Relaxed point defects in ZnIn2S4 (P-3m1)

Each is one defect in a periodic cell, named by the atoms that it adds and removes. Nearby atoms may have rearranged, and its site needn't be the most stable one. Unless it was free, the lattice is the bulk crystal's, which may come from another functional.

One S vacancy (In28S55Zn14, charge +2), loosely relaxed in r2SCAN+rVV10:
97
Lattice="-7.7659 -6.7254 0 1.9415 -10.0881 0 1.9415 -3.3627 24.7791" pbc="T T T"
Zn -5.889 -14.4 1.057
Zn -4.036 -11.245 1.063
Zn -3.944 -4.467 1.174
S -0.058 -8.991 1.378
S -3.908 -8.91 1.378
S -1.907 -5.641 1.403
S -1.949 -12.284 1.503
S -5.905 -5.632 1.46
S -0.019 -2.234 1.452
S -5.788 -12.339 1.959
Zn 0.025 -4.499 1.975
Zn -0.024 -11.184 2.081
Zn -1.958 -7.884 2.058
Zn -5.824 -7.843 2.066
S -3.902 -4.483 4.45
S -5.882 -14.612 4.466
S -0.031 -11.183 4.509
S -3.889 -11.147 4.467
S -5.849 -7.839 4.497
S -1.979 -7.831 4.491
S -0.082 -4.443 4.497
In -3.933 -13.428 5.571
In -5.838 -10.103 5.71
In -3.921 -6.659 5.748
In 0.006 -6.723 5.699
In -2.016 -10.086 5.764
In 1.907 -10.045 5.769
In -2.033 -3.357 5.751
S -5.851 -12.318 7.25
S -3.917 -15.653 7.281
S -1.998 -12.332 7.282
S -0.072 -8.958 7.293
S -3.936 -8.912 7.291
S -1.95 -5.604 7.285
S -0.035 -2.223 7.261
In -3.896 -15.687 9.691
In -5.845 -12.319 9.661
In -1.949 -12.327 9.689
In -3.899 -8.951 9.703
In -0.025 -8.959 9.702
In -1.952 -5.599 9.697
In -0.014 -2.23 9.671
S -1.955 -14.566 10.797
S -3.905 -11.206 10.777
S -0.012 -11.204 10.792
S -5.852 -7.837 10.798
S -1.963 -7.833 10.814
S 1.922 -7.829 10.78
S -0.008 -4.468 10.782
S -3.841 -15.693 13.872
S -5.785 -12.339 13.908
S -1.897 -12.324 13.887
S 1.985 -12.335 13.9
S -3.842 -8.965 13.877
S 0.06 -8.97 13.886
S -1.895 -5.595 13.879
In -3.839 -17.926 15.02
In -1.904 -14.572 15.007
In -3.842 -11.204 15.021
In 0.043 -11.205 15.03
In 1.995 -7.856 15.04
In -1.896 -7.843 14.994
In 0.038 -4.485 15.042
S -3.844 -17.937 17.409
S -1.904 -14.592 17.396
S -3.833 -11.171 17.409
S 0.017 -11.242 17.42
S -1.843 -7.888 17.38
S 2.018 -7.885 17.432
S 0.052 -4.495 17.427
In -1.838 -16.864 18.881
In -3.835 -13.395 18.95
In 0.059 -13.481 19.05
In 1.926 -10.141 18.989
In 0.046 -6.725 19.031
In -5.771 -10.108 19.063
In -1.886 -10.102 19.09
S -3.821 -15.716 20.198
S 0 -15.73 20.209
S -1.911 -12.376 20.215
S 2.001 -12.332 20.227
S 0.064 -8.952 20.24
S -3.84 -8.931 20.22
S 1.998 -5.65 20.217
Zn -3.282 -16.042 22.416
S -0.028 -11.281 22.886
S 1.978 -14.598 22.96
S -3.898 -11.236 22.954
S -3.957 -17.924 23.442
S -1.915 -14.582 23.448
S -1.983 -7.848 23.391
Zn 1.726 -12.456 23.728
Zn -1.97 -12.196 23.701
Zn -3.928 -9.1 23.732
Zn 0.177 -15.628 23.838
Zn -0.401 -9.374 23.894
Zn 1.955 -5.003 23.963

One S vacancy (In28S55Zn14, charge -2), relaxed in r2SCAN+rVV10:
97
Lattice="-7.7659 -6.7254 0 1.9415 -10.0881 0 1.9415 -3.3627 24.7791" pbc="T T T"
Zn -3.873 -11.22 1.109
Zn 0.009 -11.214 1.109
Zn -5.821 -7.859 1.135
Zn -1.938 -7.849 1.113
Zn -3.879 -4.487 1.117
Zn 0.003 -4.494 1.1
Zn -5.82 -14.575 1.154
S -5.817 -12.331 1.541
S -1.929 -12.337 1.534
S -3.873 -8.981 1.536
S 0.003 -8.977 1.54
S -5.814 -5.615 1.541
S -1.936 -5.611 1.536
S 0.005 -2.257 1.533
S -5.775 -14.649 4.56
S -3.84 -11.297 4.602
S 0.06 -11.285 4.582
S -5.792 -7.92 4.579
S -1.91 -7.897 4.595
S 0.051 -4.559 4.619
S -3.834 -4.512 4.596
In -5.77 -10.156 5.83
In -1.891 -10.164 5.794
In 1.992 -10.133 5.842
In -3.855 -6.769 5.811
In -1.891 -3.428 5.846
In -3.869 -13.55 5.883
In 0.073 -6.823 5.859
S -3.786 -15.783 7.39
S -5.79 -12.431 7.421
S -1.894 -12.369 7.425
S -3.872 -9.031 7.391
S -0.006 -9.047 7.381
S -1.91 -5.666 7.426
S 0.032 -2.285 7.408
In -4.014 -15.271 9.846
In -5.914 -12.996 9.831
In -1.95 -12.156 9.826
In -4.104 -8.991 9.784
In 0.013 -8.488 9.794
In -1.938 -5.554 9.83
In -0.051 -2.17 9.82
S -4.084 -11.306 10.812
S 0.004 -10.905 10.807
S -5.913 -7.64 10.84
S 0.079 -4.462 10.83
S -1.799 -14.396 10.942
S -2.204 -7.822 10.906
S -3.913 -15.642 13.83
S -1.947 -12.279 13.838
S 1.925 -12.306 13.828
S -3.902 -8.948 13.83
S 0.011 -8.916 13.848
S -1.953 -5.577 13.831
S -5.833 -12.327 13.85
In -3.9 -17.897 14.921
In -1.955 -14.531 14.921
In -3.897 -11.178 14.947
In -0.005 -11.169 14.941
In -1.964 -7.814 14.933
In -0.015 -4.459 14.93
In 1.932 -7.815 14.999
S -3.883 -17.93 17.324
S -1.942 -14.57 17.325
S -3.883 -11.217 17.348
S 0.006 -11.203 17.344
S -1.937 -7.85 17.336
S 0.007 -4.486 17.334
S 1.945 -7.849 17.386
In -1.94 -16.818 18.929
In 0.002 -13.454 18.937
In -5.821 -10.088 18.946
In -3.877 -13.456 18.977
In -1.944 -10.088 18.959
In 1.946 -10.093 18.976
In -0.002 -6.728 18.978
S -3.873 -15.701 20.167
S -0.011 -15.691 20.153
S -1.935 -12.329 20.159
S 1.938 -12.339 20.156
S -3.888 -8.961 20.154
S -0.006 -8.972 20.174
S 1.939 -5.597 20.169
S -3.879 -17.939 23.275
S -1.937 -14.582 23.259
S 1.947 -14.577 23.257
S -3.877 -11.217 23.267
S 0.005 -11.219 23.264
S -1.946 -7.853 23.258
S 1.94 -7.856 23.256
Zn -3.879 -15.7 23.775
Zn 0.01 -15.702 23.766
Zn -1.935 -12.345 23.771
Zn 1.953 -12.337 23.776
Zn -3.882 -8.979 23.783
Zn -0.004 -8.975 23.766
Zn 1.949 -5.614 23.767

One S vacancy (In28S55Zn14, charge -1, atomic moments summing to 0.6 μB), relaxed in r2SCAN+rVV10:
97
Lattice="-7.7659 -6.7254 0 1.9415 -10.0881 0 1.9415 -3.3627 24.7791" pbc="T T T"
Zn -5.819 -14.584 1.113
Zn -3.871 -11.222 1.092
Zn 0.011 -11.216 1.092
Zn -5.82 -7.862 1.101
Zn -1.939 -7.851 1.094
Zn -3.875 -4.492 1.094
Zn 0.006 -4.499 1.085
S -5.814 -12.341 1.543
S -1.927 -12.342 1.545
S -3.874 -8.982 1.546
S 0.004 -8.979 1.543
S -5.812 -5.62 1.539
S -1.933 -5.615 1.55
S 0.008 -2.26 1.544
S -5.782 -14.637 4.555
S -3.861 -11.277 4.597
S 0.047 -11.264 4.594
S -5.79 -7.887 4.591
S -1.905 -7.897 4.599
S -3.842 -4.514 4.606
S 0.036 -4.544 4.611
In -3.878 -13.527 5.835
In -1.911 -10.157 5.784
In -5.791 -10.132 5.807
In 1.981 -10.121 5.82
In -3.842 -6.767 5.802
In 0.068 -6.801 5.825
In -1.9 -3.412 5.828
S -3.831 -15.742 7.404
S -5.799 -12.396 7.408
S -1.905 -12.35 7.408
S -3.874 -9.018 7.386
S 0.019 -9.014 7.39
S -1.92 -5.649 7.414
S 0.026 -2.276 7.402
In -4.047 -15.38 9.824
In -5.937 -12.845 9.811
In -1.935 -12.159 9.797
In -4.035 -8.988 9.774
In 0.114 -8.586 9.786
In -1.992 -5.566 9.808
In -0.02 -2.204 9.797
S -4.056 -11.301 10.816
S 0.038 -10.965 10.821
S 0.027 -4.493 10.843
S -1.898 -14.417 10.902
S -2.08 -7.85 10.872
S -5.886 -7.698 10.854
S -3.915 -15.645 13.846
S -1.948 -12.283 13.848
S 1.925 -12.304 13.841
S -3.901 -8.945 13.841
S -1.962 -5.577 13.845
S -5.835 -12.325 13.851
S 0.008 -8.916 13.854
In -3.901 -17.9 14.947
In -1.96 -14.531 14.95
In -3.9 -11.179 14.964
In -0.008 -11.168 14.962
In -1.964 -7.816 14.956
In 1.928 -7.812 15.014
In -0.017 -4.459 14.951
S -3.884 -17.928 17.339
S -1.945 -14.568 17.342
S -1.938 -7.847 17.346
S 0.005 -4.486 17.344
S -3.884 -11.214 17.355
S 0.004 -11.202 17.353
S 1.942 -7.846 17.393
In -1.938 -16.817 18.954
In -3.879 -13.453 18.995
In 0.002 -13.453 18.959
In -5.822 -10.088 18.962
In -1.942 -10.087 18.976
In 1.943 -10.092 18.993
In -0.002 -6.726 18.991
S -3.876 -15.699 20.176
S -0.009 -15.689 20.166
S -1.936 -12.326 20.171
S 1.938 -12.337 20.167
S -3.888 -8.963 20.162
S -0.006 -8.969 20.184
S 1.937 -5.596 20.178
S -3.878 -17.944 23.261
S -1.932 -14.585 23.265
S 1.952 -14.581 23.263
S -3.876 -11.22 23.26
S 0.004 -11.219 23.267
S -1.942 -7.856 23.26
S 1.945 -7.862 23.264
Zn -3.874 -15.708 23.767
Zn 0.016 -15.707 23.764
Zn -1.936 -12.347 23.766
Zn 1.953 -12.339 23.768
Zn -3.881 -8.982 23.768
Zn -0.002 -8.977 23.765
Zn 1.953 -5.62 23.764

One Zn vacancy (In28S56Zn13, charge -2), loosely relaxed in r2SCAN+rVV10:
97
Lattice="-7.7659 -6.7254 0 1.9415 -10.0881 0 1.9415 -3.3627 24.7791" pbc="T T T"
Zn -3.974 -11.238 1.104
Zn -0.048 -11.12 1.099
Zn -1.889 -7.904 1.106
Zn -5.806 -7.747 1.095
Zn -3.921 -4.55 1.099
Zn 0.085 -4.469 1.106
S -5.837 -12.452 1.467
S -1.956 -12.344 1.519
S -3.892 -8.97 1.535
S 0.108 -8.901 1.461
S -1.914 -5.61 1.517
S -5.926 -5.522 1.464
S -0.007 -2.205 1.519
S -5.826 -14.571 4.476
S -3.888 -11.203 4.517
S -0.008 -11.21 4.514
S -5.82 -7.844 4.519
S -1.946 -7.85 4.523
S -3.88 -4.486 4.517
S -0.002 -4.479 4.518
In -3.9 -13.456 5.667
In -5.831 -10.085 5.698
In -1.945 -10.09 5.702
In 1.935 -10.072 5.668
In -3.886 -6.722 5.706
In 0.01 -6.731 5.673
In -1.947 -3.359 5.701
S -3.896 -15.686 7.336
S -5.831 -12.328 7.336
S -1.955 -12.332 7.34
S -3.89 -8.963 7.346
S -0.005 -8.963 7.339
S -1.943 -5.602 7.34
S -0.008 -2.23 7.338
In -3.884 -15.699 9.719
In -5.828 -12.336 9.719
In -1.944 -12.337 9.721
In -3.885 -8.973 9.729
In -0.004 -8.972 9.721
In -1.944 -5.611 9.723
In -0.001 -2.249 9.719
S -1.946 -14.577 10.861
S -3.888 -11.215 10.861
S -0.004 -11.215 10.857
S -5.831 -7.851 10.863
S -1.946 -7.851 10.864
S 1.937 -7.851 10.857
S -0.005 -4.488 10.86
S -3.877 -15.689 13.91
S -5.82 -12.327 13.902
S -1.934 -12.325 13.905
S 1.949 -12.323 13.91
S -3.879 -8.961 13.911
S 0.003 -8.962 13.901
S -1.935 -5.597 13.9
In -1.935 -14.566 15.046
In -3.881 -11.207 15.044
In 0.001 -11.2 15.047
In -1.937 -7.836 15.045
In 1.941 -7.84 15.047
In 0.003 -4.48 15.046
In -3.88 -17.927 15.055
S -3.876 -17.934 17.435
S -1.933 -14.574 17.426
S -3.877 -11.209 17.424
S 0.011 -11.21 17.427
S -1.935 -7.842 17.424
S 1.945 -7.848 17.427
S 0.012 -4.485 17.427
In -1.939 -16.814 19.088
In -0.001 -13.455 19.072
In -3.88 -13.442 19.07
In -5.82 -10.08 19.088
In -1.927 -10.087 19.068
In 1.952 -10.086 19.092
In 0.004 -6.724 19.075
S -3.879 -15.671 20.246
S -1.939 -12.326 20.249
S 1.928 -12.334 20.246
S -3.864 -8.973 20.243
S 0.001 -15.694 20.256
S 0.007 -8.963 20.255
S 1.939 -5.599 20.253
S -3.88 -17.932 22.891
S -1.973 -14.598 23.277
S 1.952 -14.537 23.272
S -3.88 -11.175 23.276
S 0.026 -11.229 23.273
S -1.968 -7.854 23.259
S 1.959 -7.864 23.264
Zn 0.011 -15.692 23.759
Zn -1.939 -12.343 23.761
Zn -0.004 -8.97 23.761
Zn 1.948 -5.609 23.76
Zn -3.896 -15.875 23.867
Zn 2.104 -12.234 23.861
Zn -4.028 -8.87 23.859

One Zn vacancy (In28S56Zn13, charge -1, atomic moments summing to 0.7 μB), loosely relaxed in r2SCAN+rVV10:
97
Lattice="-7.7659 -6.7254 0 1.9415 -10.0881 0 1.9415 -3.3627 24.7791" pbc="T T T"
Zn -3.921 -11.256 1.098
Zn 0.009 -11.15 1.095
Zn -1.894 -7.897 1.105
Zn -5.784 -7.742 1.102
Zn -3.932 -4.556 1.098
Zn 0.052 -4.487 1.103
S -5.839 -12.448 1.442
S -1.926 -12.338 1.534
S 0.104 -8.896 1.467
S -1.935 -5.612 1.529
S -5.952 -5.506 1.466
S 0.025 -2.217 1.541
S -3.891 -8.989 1.553
S -5.831 -14.573 4.494
S -3.892 -11.212 4.517
S -0.007 -11.209 4.518
S -1.944 -7.852 4.521
S -5.823 -7.845 4.516
S -3.884 -4.489 4.516
S 0.002 -4.486 4.514
In -3.9 -13.461 5.681
In -5.833 -10.086 5.701
In -1.95 -10.091 5.706
In 1.938 -10.077 5.682
In -3.888 -6.727 5.705
In 0.004 -6.732 5.687
In -1.946 -3.365 5.698
S -3.891 -15.691 7.335
S -5.831 -12.327 7.332
S -1.952 -12.335 7.329
S -3.892 -8.965 7.339
S -0.008 -8.969 7.334
S -1.947 -5.605 7.332
S -0.011 -2.234 7.33
In -3.887 -15.699 9.715
In -5.829 -12.337 9.713
In -1.944 -12.336 9.711
In -3.884 -8.973 9.719
In -0.005 -8.974 9.715
In -1.945 -5.612 9.712
In -0.005 -2.249 9.71
S -1.946 -14.576 10.846
S -3.889 -11.216 10.848
S -0.007 -11.215 10.847
S -5.832 -7.854 10.847
S 1.934 -7.853 10.848
S -0.006 -4.488 10.847
S -1.946 -7.849 10.851
S -3.876 -15.687 13.918
S -5.82 -12.325 13.91
S -1.935 -12.323 13.911
S 1.949 -12.321 13.918
S -3.879 -8.96 13.92
S 0.004 -8.957 13.911
S -1.934 -5.595 13.909
In -1.934 -14.563 15.049
In -3.881 -11.205 15.048
In 0.001 -11.198 15.048
In -3.88 -17.925 15.06
In -1.938 -7.834 15.05
In 1.944 -7.838 15.052
In 0.004 -4.477 15.051
S -3.877 -17.932 17.437
S -1.933 -14.575 17.425
S -3.879 -11.207 17.426
S 0.011 -11.205 17.424
S -1.936 -7.84 17.428
S 1.944 -7.848 17.43
S 0.011 -4.485 17.429
In -1.941 -16.814 19.08
In -0.007 -13.453 19.052
In -3.88 -13.437 19.056
In -5.822 -10.077 19.078
In -1.925 -10.089 19.053
In 1.951 -10.086 19.082
In 0.004 -6.723 19.067
S -3.881 -15.664 20.235
S 0 -15.689 20.247
S -1.941 -12.325 20.243
S 1.919 -12.337 20.23
S -3.86 -8.975 20.231
S 0.005 -8.963 20.249
S 1.941 -5.596 20.247
S -3.895 -17.93 22.875
S -1.97 -14.601 23.309
S 1.967 -14.534 23.305
S -3.871 -11.16 23.299
S 0.026 -11.23 23.296
S 1.953 -7.863 23.291
S -1.976 -7.847 23.276
Zn 0.02 -15.686 23.757
Zn -1.943 -12.337 23.762
Zn -0.021 -8.966 23.752
Zn 1.969 -5.607 23.765
Zn -3.905 -15.881 23.854
Zn 2.101 -12.221 23.873
Zn -4.054 -8.846 23.87

One In vacancy (In27S56Zn14, charge -3), loosely relaxed in r2SCAN+rVV10:
97
Lattice="-7.7659 -6.7254 0 1.9415 -10.0881 0 1.9415 -3.3627 24.7791" pbc="T T T"
Zn -3.894 -11.212 1.104
Zn -1.917 -7.857 1.144
Zn -3.931 -4.51 1.14
Zn -0.019 -4.439 1.156
S -5.842 -12.388 1.435
S -1.897 -12.308 1.441
S 0.067 -9.011 1.428
S -3.941 -8.938 1.441
S -5.916 -5.649 1.428
S -0.009 -2.15 1.418
S -1.953 -5.604 1.597
Zn -0.023 -11.211 2.242
Zn -5.826 -7.856 2.246
Zn -5.837 -14.555 2.251
S -3.895 -11.204 4.512
S 0.051 -11.16 4.545
S -5.898 -7.802 4.548
S -1.983 -7.832 4.481
S 0.001 -4.512 4.481
S -3.862 -4.45 4.485
S -5.828 -14.64 4.555
In -3.908 -13.481 5.665
In -1.915 -10.074 5.657
In -5.863 -10.045 5.662
In 0 -6.782 5.673
In -3.95 -6.694 5.671
In -1.904 -3.308 5.671
S -3.908 -15.689 7.249
S -0.006 -2.205 7.246
S -5.838 -12.315 7.294
S -1.956 -12.323 7.292
S -3.889 -8.957 7.29
S -0.008 -8.974 7.253
S -1.947 -5.59 7.292
In -3.842 -15.68 9.588
In -0.022 -8.958 9.59
In 0.007 -2.285 9.583
In -5.822 -12.357 9.664
In -1.908 -12.328 9.662
In -3.891 -8.958 9.66
In -1.93 -5.61 9.662
S -1.922 -14.564 10.823
S -3.877 -11.215 10.797
S 0.026 -11.202 10.787
S 1.949 -7.873 10.783
S -5.839 -7.843 10.781
S -1.955 -7.845 10.824
S 0.009 -4.501 10.825
S -3.866 -15.698 13.865
S -5.811 -12.329 13.876
S -1.931 -12.33 13.868
S 1.957 -12.33 13.871
S -3.873 -8.972 13.875
S 0.014 -8.968 13.855
S -1.925 -5.603 13.871
In -3.872 -17.933 15.006
In -1.931 -14.572 14.995
In -3.871 -11.212 15.011
In 0.01 -11.205 14.994
In 1.951 -7.854 14.993
In -1.926 -7.847 14.994
In 0.009 -4.48 15.007
S -3.872 -17.949 17.391
S -1.926 -14.578 17.377
S -3.874 -11.21 17.396
S 0.013 -11.212 17.378
S -1.924 -7.856 17.377
S 1.951 -7.857 17.378
S 0.023 -4.488 17.392
In -1.944 -16.817 19.028
In 0.016 -13.464 19.031
In -3.867 -13.447 19.033
In -1.926 -10.095 19.039
In 1.952 -10.085 19.034
In 0 -6.73 19.036
In -5.814 -10.093 19.086
S -3.881 -15.677 20.212
S -0.012 -15.707 20.212
S -1.916 -12.34 20.213
S 1.932 -12.32 20.21
S -3.858 -8.96 20.21
S 0.008 -8.968 20.228
S 1.945 -5.629 20.21
S -3.917 -11.186 22.948
S -3.905 -17.973 22.955
S 1.971 -14.565 22.954
S -1.952 -14.575 23.352
S 0.009 -11.244 23.384
S -1.993 -7.847 23.389
S 1.951 -7.815 23.375
Zn -0.006 -8.968 23.75
Zn -3.895 -15.854 23.764
Zn 0.132 -15.613 23.768
Zn 2.065 -12.42 23.778
Zn -2.087 -12.258 23.767
Zn -4.037 -9.048 23.777
Zn 1.948 -5.453 23.77

One interstitial S atom (In28S57Zn14, charge -2), relaxed in r2SCAN+rVV10:
99
Lattice="-7.7659 -6.7254 0 1.9415 -10.0881 0 1.9415 -3.3627 24.7791" pbc="T T T"
Zn -5.901 -14.677 1.031
Zn -1.994 -7.944 1.022
Zn -3.932 -11.259 1.054
Zn -0.045 -11.289 1.088
Zn -5.826 -7.966 1.081
S -2.007 -5.636 1.333
S -1.997 -12.477 1.413
S -5.913 -12.406 1.433
S -5.838 -5.675 1.426
S -0.037 -2.398 1.448
S -0.054 -9.055 1.593
S -3.9 -9.057 1.651
Zn -3.92 -4.589 2.104
Zn -0.082 -4.622 2.092
S -6.026 -7.956 4.431
S -4.045 -11.463 4.502
S -0.212 -4.725 4.458
S -4.016 -4.628 4.455
S -0.244 -11.307 4.564
S -2.085 -7.974 4.586
S 1.677 -8.114 4.808
In -6.018 -10.292 5.578
In -4.095 -6.962 5.721
In -4.11 -13.623 5.84
In 1.755 -10.475 5.785
In -2.237 -10.194 5.807
In -2.173 -3.474 5.795
In -0.217 -6.92 5.98
S -0.125 -2.724 7.206
S -4.384 -9.104 7.25
S -2.976 -15.274 7.383
S -5.926 -12.558 7.424
S -2.004 -12.254 7.365
S -1.903 -5.636 7.378
S -1.204 -8.825 7.972
S 1.937 -9.733 8.266
In -3.342 -8.76 9.468
In 0.234 -1.87 9.512
In -3.795 -15.607 9.653
In -1.711 -12.199 9.764
In -5.627 -12.127 9.784
In -1.709 -5.437 9.806
In 0.242 -8.859 9.953
S -3.646 -10.96 10.749
S -5.441 -7.774 10.702
S -1.77 -14.435 10.847
S 0.213 -4.174 10.769
S -5.556 -14.319 11.007
S 0.187 -11.181 10.999
S -1.719 -7.576 11.095
S -3.781 -15.58 13.859
S -5.73 -12.195 13.874
S -1.866 -12.21 13.852
S 2.047 -12.212 13.853
S -3.786 -8.851 13.858
S 0.097 -8.853 13.877
S -1.843 -5.461 13.876
In -3.786 -17.816 14.976
In -1.852 -14.44 14.982
In -3.786 -11.078 14.993
In 0.09 -11.106 14.963
In -1.854 -7.711 14.968
In 2.045 -7.721 14.974
In 0.096 -4.348 14.991
S -3.842 -17.894 17.361
S -1.911 -14.524 17.369
S -3.839 -11.177 17.377
S 0.041 -11.179 17.352
S -1.899 -7.796 17.362
S 1.985 -7.797 17.364
S 0.043 -4.443 17.374
In -1.904 -16.79 18.992
In -3.868 -13.432 19.017
In 0.021 -13.415 18.979
In -5.816 -10.061 18.987
In -1.932 -10.064 18.993
In 1.977 -10.062 18.98
In 0.025 -6.701 19.017
S -3.845 -15.681 20.183
S 0.023 -15.645 20.182
S -1.925 -12.304 20.198
S 1.951 -12.295 20.191
S 0.019 -8.964 20.154
S -3.885 -8.949 20.175
S 1.96 -5.563 20.195
S -1.968 -7.937 22.875
S 1.883 -7.922 22.893
S -3.901 -18.006 23.303
S -2.001 -14.675 23.325
S 1.895 -14.689 23.33
S -3.934 -11.281 23.346
S -0.023 -11.234 23.318
Zn -1.962 -12.411 23.575
Zn -0.053 -15.937 23.737
Zn 1.913 -12.431 23.675
Zn -0.042 -8.842 23.714
Zn -4.081 -15.708 23.757
Zn -3.774 -8.967 23.764
Zn 1.905 -5.838 23.765

One interstitial Zn atom (In28S56Zn15, charge +2), loosely relaxed in r2SCAN+rVV10:
99
Lattice="-7.7659 -6.7254 0 1.9415 -10.0881 0 1.9415 -3.3627 24.7791" pbc="T T T"
Zn -1.76 -7.883 0.964
Zn -4.002 -4.628 0.976
Zn -0.064 -4.302 0.969
Zn -3.885 -11.205 1.189
S -1.934 -5.611 1.429
S -1.93 -12.399 1.472
S -5.893 -12.305 1.479
S -3.832 -8.918 1.482
S -5.97 -5.673 1.541
S 0.008 -2.071 1.526
S 0.132 -9.058 1.553
Zn -5.84 -14.482 2.211
Zn -0.071 -11.267 2.217
Zn -5.752 -7.872 2.21
S -3.882 -11.225 4.532
S -1.936 -7.861 4.528
S -3.88 -4.505 4.527
S -0.009 -4.502 4.527
S -5.814 -14.58 4.614
S -0.011 -11.223 4.612
S -5.829 -7.873 4.611
In -3.82 -13.437 5.774
In -5.836 -10.177 5.769
In -2.002 -10.063 5.775
In -3.842 -6.72 5.752
In -0.045 -6.714 5.761
In -1.947 -3.43 5.76
In 1.934 -10.103 5.872
S -3.918 -8.975 7.346
S -3.878 -15.702 7.352
S -5.822 -12.373 7.352
S -1.925 -12.325 7.354
S -0.017 -8.976 7.356
S -1.948 -5.621 7.376
S -0.006 -2.268 7.352
In -1.945 -12.351 9.748
In -5.828 -12.346 9.745
In -3.879 -8.988 9.741
In 0.001 -2.26 9.748
In -3.885 -15.714 9.75
In 0 -8.985 9.753
In -1.938 -5.625 9.776
S -1.948 -14.589 10.869
S -3.888 -11.226 10.859
S -0.001 -11.228 10.861
S -5.824 -7.867 10.861
S -1.947 -7.871 10.872
S 1.938 -7.864 10.862
S 0.003 -4.497 10.871
S -3.887 -15.681 13.903
S -5.821 -12.311 13.912
S -1.94 -12.304 13.904
S 1.943 -12.31 13.914
S -3.88 -8.949 13.916
S 0.002 -8.945 13.915
S -1.933 -5.585 13.906
In -3.883 -17.917 15.028
In -1.944 -14.551 14.997
In -3.886 -11.189 15.028
In -0.004 -11.187 15.027
In -1.94 -7.822 15.031
In 1.944 -7.829 15.028
In 0.004 -4.461 15.026
S -3.872 -17.909 17.423
S -1.933 -14.558 17.395
S -3.862 -11.201 17.425
S 0.036 -11.202 17.422
S -1.957 -7.855 17.423
S 1.942 -7.802 17.422
S -0.001 -4.478 17.423
In -5.814 -10.076 18.909
In -1.932 -16.749 19.017
In -3.831 -13.464 19.018
In -0.039 -13.461 19.01
In -1.876 -10.115 19.006
In 1.958 -9.998 18.995
In -0.064 -6.74 19.005
S -3.872 -15.677 20.247
S -0.003 -15.669 20.25
S -1.937 -12.321 20.248
S 1.942 -12.302 20.153
S -3.869 -8.955 20.163
S 0.007 -8.954 20.243
S 1.935 -5.6 20.158
Zn 1.858 -12.295 22.543
Zn -3.813 -8.911 22.568
Zn 1.969 -5.694 22.567
S -3.899 -18.103 23.239
S 2.086 -14.498 23.22
S -4.008 -11.12 23.215
S -0.054 -11.26 23.297
S 2.007 -7.871 23.301
S -1.952 -7.777 23.305
S -1.949 -14.575 23.354
Zn 0.001 -8.974 23.593
Zn -3.824 -15.877 23.818
Zn 0.123 -15.549 23.808
Zn -2.127 -12.302 23.81
Zn 3.844 -13.439 24.77

One interstitial Zn atom (In28S56Zn15, charge +3, atomic moments summing to 0.7 μB), loosely relaxed in r2SCAN+rVV10:
99
Lattice="-7.7659 -6.7254 0 1.9415 -10.0881 0 1.9415 -3.3627 24.7791" pbc="T T T"
Zn -1.749 -7.894 0.956
Zn -4.01 -4.621 0.988
Zn -0.053 -4.289 0.97
Zn -3.88 -11.189 1.25
S -1.931 -5.608 1.383
S -1.918 -12.387 1.468
S -5.884 -12.308 1.458
S 0.151 -9.052 1.548
S -3.836 -8.899 1.469
S -5.981 -5.67 1.525
S 0.016 -2.066 1.536
Zn -5.834 -14.478 2.267
Zn -0.063 -11.252 2.261
Zn -5.746 -7.857 2.258
S -3.885 -11.222 4.52
S -1.938 -7.856 4.517
S -3.878 -4.502 4.517
S -0.01 -4.501 4.516
S -5.813 -14.571 4.624
S -0.013 -11.219 4.62
S -5.826 -7.87 4.619
In -3.809 -13.428 5.783
In -5.839 -10.184 5.778
In -2.012 -10.054 5.78
In -3.836 -6.713 5.763
In -0.055 -6.707 5.772
In -1.947 -3.434 5.768
In 1.935 -10.099 5.889
S -3.875 -15.696 7.341
S -5.824 -12.373 7.343
S -1.921 -12.319 7.344
S -3.923 -8.972 7.336
S -0.022 -8.972 7.343
S -0.007 -2.27 7.34
S -1.95 -5.617 7.375
In -3.886 -15.714 9.746
In -1.946 -12.353 9.744
In -5.828 -12.345 9.744
In -3.881 -8.988 9.738
In 0.001 -8.985 9.748
In 0 -2.26 9.743
In -1.94 -5.624 9.78
S -0.002 -11.227 10.85
S -1.952 -14.589 10.863
S -3.887 -11.226 10.852
S -5.826 -7.866 10.851
S -1.947 -7.873 10.863
S 1.938 -7.864 10.854
S 0.004 -4.495 10.864
S -3.887 -15.682 13.908
S -5.82 -12.311 13.919
S -1.939 -12.303 13.911
S 1.944 -12.307 13.924
S -3.881 -8.948 13.922
S 0.004 -8.945 13.922
S -1.931 -5.588 13.913
In -3.88 -17.915 15.031
In -1.945 -14.551 14.993
In -3.885 -11.189 15.028
In -0.004 -11.185 15.032
In -1.939 -7.824 15.033
In 1.946 -7.829 15.03
In 0.005 -4.461 15.027
S -3.871 -17.908 17.435
S -1.932 -14.56 17.399
S -3.859 -11.205 17.432
S 0.042 -11.207 17.434
S -1.961 -7.859 17.432
S 1.942 -7.803 17.432
S -0.005 -4.482 17.431
In -5.814 -10.079 18.887
In -1.931 -16.746 19.01
In -3.825 -13.471 19.003
In -0.043 -13.467 19.004
In -1.868 -10.124 18.996
In 1.958 -9.995 18.991
In -0.073 -6.748 18.993
S 1.944 -12.309 20.152
S -3.867 -8.961 20.159
S 1.933 -5.607 20.152
S -3.872 -15.678 20.256
S -0.002 -15.674 20.26
S -1.938 -12.325 20.254
S 0.007 -8.955 20.253
Zn 1.859 -12.32 22.508
Zn -3.82 -8.927 22.525
Zn 1.956 -5.697 22.51
S -3.904 -18.112 23.236
S 2.097 -14.507 23.249
S -4.034 -11.126 23.232
S -0.05 -11.279 23.301
S 1.998 -7.87 23.316
S -1.966 -7.79 23.32
S -1.949 -14.573 23.391
Zn -0.005 -8.989 23.525
Zn -3.831 -15.888 23.805
Zn 0.129 -15.555 23.808
Zn -2.136 -12.287 23.808
Zn 3.848 -13.441 24.776
